Relaxed surfaces of Al3Si2C2N3 (R3m)

Miller indices refer to the conventional cell with roughly a = 3.1 Å, c = 37.4 Å. A slab's termination, or an adsorbate's site, needn't be the most stable one. Unless it was free, the lattice is the bulk crystal's, which may come from another functional.

A (10-11) slab (12 Al, 8 C, 12 N and 8 Si atoms), relaxed in r2SCAN with the first 20 atoms held:
40
Lattice="3.0888 0 0 -1.5444 12.6133 0 0 0 23.4785" pbc="T T F"
N 0 9.506 9.628
Al 0 7.646 9.76
C 0 4.65 9.972
Si 0 2.699 10.111
N 1.544 12.085 10.339
Al 1.544 10.22 10.472
N 1.544 7.076 10.694
Si 1.544 5.266 10.823
C 1.544 2.202 11.04
Al 1.544 0.198 11.182
N 1.544 9.695 12.297
Al 1.544 7.835 12.428
C 1.544 4.839 12.641
Si 1.544 2.888 12.779
N 0 12.274 13.008
Al 0 10.409 13.14
N 0 7.265 13.363
Si 0 5.455 13.491
C 0 2.391 13.708
Al 0 0.387 13.85
N 1.544 9.245 6.99
Al 1.544 7.541 7.262
C 1.544 4.405 7.377
Al 0 10.027 7.601
Si 1.544 2.686 7.714
N 0 11.843 7.784
N 0 6.821 8.012
Si 0 5.037 8.084
C 0 1.949 8.343
Al 1.544 12.527 8.435
N 0 9.864 15.038
Al 0 7.976 15.164
C 0 4.954 15.347
Si 0 3.017 15.514
Al 1.544 10.591 15.739
N 1.544 12.413 15.805
Si 1.544 5.699 15.912
N 1.544 7.367 15.967
Al 1.544 0.715 16.365
C 1.544 2.564 16.352

A (11-20) slab (21 Al, 14 C, 21 N and 14 Si atoms), relaxed in r2SCAN:
70
Lattice="5.35 0 0 1.7833 12.5818 0 0 0 23.1865" pbc="T T F"
C 5.371 1.997 6.946
C 3.569 4.474 6.983
N 5.339 6.816 6.997
N 3.572 9.342 6.976
N 5.402 11.892 6.974
Al 3.701 7.587 7.085
Al 5.17 10.153 7.13
Al 5.204 0.127 7.15
Si 3.781 2.704 7.213
Si 5.182 5.155 7.194
Al 2.684 0.001 8.443
Al 2.645 10.039 8.438
C 2.673 2.002 8.495
Si 0.896 2.566 8.453
C 0.917 4.508 8.512
Si 2.68 5.081 8.472
N 2.679 6.886 8.486
Al 6.259 7.525 8.454
N 6.226 9.382 8.48
N 2.693 11.915 8.481
C 5.37 2.017 10.045
N 5.362 6.903 10.043
Al 3.572 7.543 10.049
N 3.545 9.406 10.039
N 5.353 11.924 10.042
Al 0.008 0.002 10.055
Si 3.586 2.577 10.063
C 3.566 4.536 10.052
Si 5.35 5.093 10.065
Al 5.335 10.052 10.052
C 2.681 2.009 11.593
Si 0.899 2.572 11.593
C 0.904 4.529 11.593
Si 2.683 5.091 11.593
N 2.68 6.904 11.593
Al 6.245 7.539 11.593
N 6.231 9.401 11.593
Al 2.668 10.05 11.593
N 2.683 11.92 11.593
Al 4.469 12.58 11.593
Al 0.008 0.002 13.131
C 5.37 2.017 13.141
Si 3.586 2.577 13.123
C 3.566 4.536 13.135
Si 5.35 5.093 13.121
N 5.362 6.903 13.143
Al 3.572 7.543 13.137
N 3.545 9.406 13.148
Al 5.335 10.052 13.134
N 5.353 11.924 13.145
Al 2.684 0.001 14.743
C 2.673 2.002 14.692
Si 0.896 2.566 14.734
C 0.917 4.508 14.674
Si 2.68 5.081 14.715
N 2.679 6.886 14.701
Al 6.259 7.525 14.732
N 6.226 9.382 14.706
Al 2.645 10.039 14.749
N 2.693 11.915 14.706
Al 5.204 0.127 16.036
Si 3.781 2.704 15.973
Si 5.182 5.155 15.992
Al 3.701 7.587 16.101
Al 5.17 10.153 16.056
C 5.371 1.997 16.24
C 3.569 4.474 16.203
N 5.339 6.816 16.19
N 3.572 9.342 16.21
N 5.402 11.892 16.213

A (0001) slab (3 Al, 2 C, 3 N and 2 Si atoms), relaxed in r2SCAN with the first 3 atoms held:
10
Lattice="3.0888 0 0 -1.5444 2.675 0 0 0 24.4931" pbc="T T F"
N 0 0 11.846
Al 1.544 0.892 12.481
N 1.544 0.892 14.346
C 0 0 7.128
Si 1.544 0.892 7.466
C 1.544 0.892 9.507
Si 0 0 10.003
Al 0 0 14.958
N 0 0 16.871
Al 0 1.783 17.531

A (10-14) slab (12 Al, 8 C, 12 N and 8 Si atoms), relaxed in r2SCAN with the first 15 atoms held:
40
Lattice="3.0888 0 0 0 13.0776 0 0 0 24.513" pbc="T T F"
Al 1.544 12.357 10.38
C 1.544 4.12 10.861
N 0 6.642 11.073
Si 1.544 2.238 11.395
Si 0 4.897 11.568
N 0 9.533 12.107
N 1.544 12.203 12.277
C 0 1.941 12.406
Al 0 7.74 12.616
Al 1.544 10.404 12.787
Al 0 0.009 12.954
C 0 4.85 13.435
N 1.544 7.372 13.647
Si 0 2.968 13.968
Si 1.544 5.626 14.142
N 0 8.073 6.971
N 1.544 10.801 7.189
Al 1.544 8.955 7.379
Al 0 6.466 7.625
Al 0 11.308 7.864
C 0 3.412 8.361
N 1.544 5.903 8.489
Si 1.544 4.168 8.944
Si 0 1.792 9.014
N 1.544 8.82 9.533
N 0 11.507 9.733
C 1.544 1.17 9.778
Al 1.544 7.058 10.052
Al 0 9.644 10.192
N 1.544 10.275 14.732
C 1.544 2.648 14.84
N 0 12.974 14.966
Al 1.544 8.459 15.277
Al 0 11.17 15.361
Al 1.544 0.877 15.604
C 1.544 5.384 16.121
N 0 7.928 16.128
Si 0 6.293 16.489
Si 1.544 3.426 16.567
C 0 2.69 17.126

A (11-23) slab (21 Al, 14 C, 21 N and 14 Si atoms), relaxed in r2SCAN with the first 26 atoms held:
70
Lattice="5.35 0 0 -0.8917 12.6762 0 0 0 24.4057" pbc="T T F"
C 3.567 4.125 10.333
Si 0 4.676 10.4
N 0 6.476 10.621
Al 3.567 7.107 10.699
N 3.567 8.957 10.926
Al 0 9.604 11.005
N 0 11.46 11.233
Al 1.783 12.121 11.314
C 2.675 1.438 11.559
Si 0.892 1.995 11.627
C 0.892 3.937 11.865
Si 2.675 4.487 11.933
N 2.675 6.288 12.154
Al 0.892 6.918 12.231
N 0.892 8.769 12.459
Al 2.675 9.416 12.538
N 2.675 11.272 12.766
Al 4.458 11.933 12.847
C 0 1.25 13.092
Si 3.567 1.807 13.16
C 3.567 3.749 13.398
Si 0 4.299 13.466
N 0 6.1 13.687
Al 3.567 6.73 13.764
N 3.567 8.581 13.992
Al 0 9.228 14.071
C 0.067 2.911 6.954
Si 3.648 2.861 7.194
C 3.389 4.633 7.284
Si -0.129 4.868 7.43
N 0.037 6.614 7.517
Al 3.731 7.36 7.701
N 3.61 9.155 7.862
Al -0.178 10.003 8.108
N 0.039 11.776 8.176
C 2.712 1.804 8.408
Al 1.633 12.53 8.441
Si 0.93 2.461 8.537
C 0.923 4.314 8.91
Si 2.635 4.924 8.887
N 2.675 6.679 9.115
Al 0.884 7.237 9.062
N 0.881 9.102 9.355
Al 2.665 9.71 9.383
N 2.685 11.616 9.661
Al 4.458 12.293 9.723
C 0.025 1.613 9.98
Si 3.599 2.208 10.092
N -0.006 11.072 14.282
Al 1.77 11.725 14.328
C 2.646 1.032 14.599
Si 0.894 1.639 14.706
C 0.91 3.541 14.95
Si 2.687 4.098 15.066
N 2.677 5.906 15.255
Al 0.902 6.536 15.349
N 0.895 8.395 15.564
Al 2.663 9.043 15.668
N 2.662 10.914 15.825
Al 4.432 11.561 15.919
C 5.237 0.807 15.96
Si 3.568 1.46 16.209
Si -0.218 4.027 16.312
C 3.54 3.293 16.481
N -0.034 5.652 16.697
Al 3.708 6.477 16.716
N 3.626 8.217 17.034
Al -0.134 9.071 16.986
Al 1.594 11.779 17.102
N 0.087 10.813 17.317
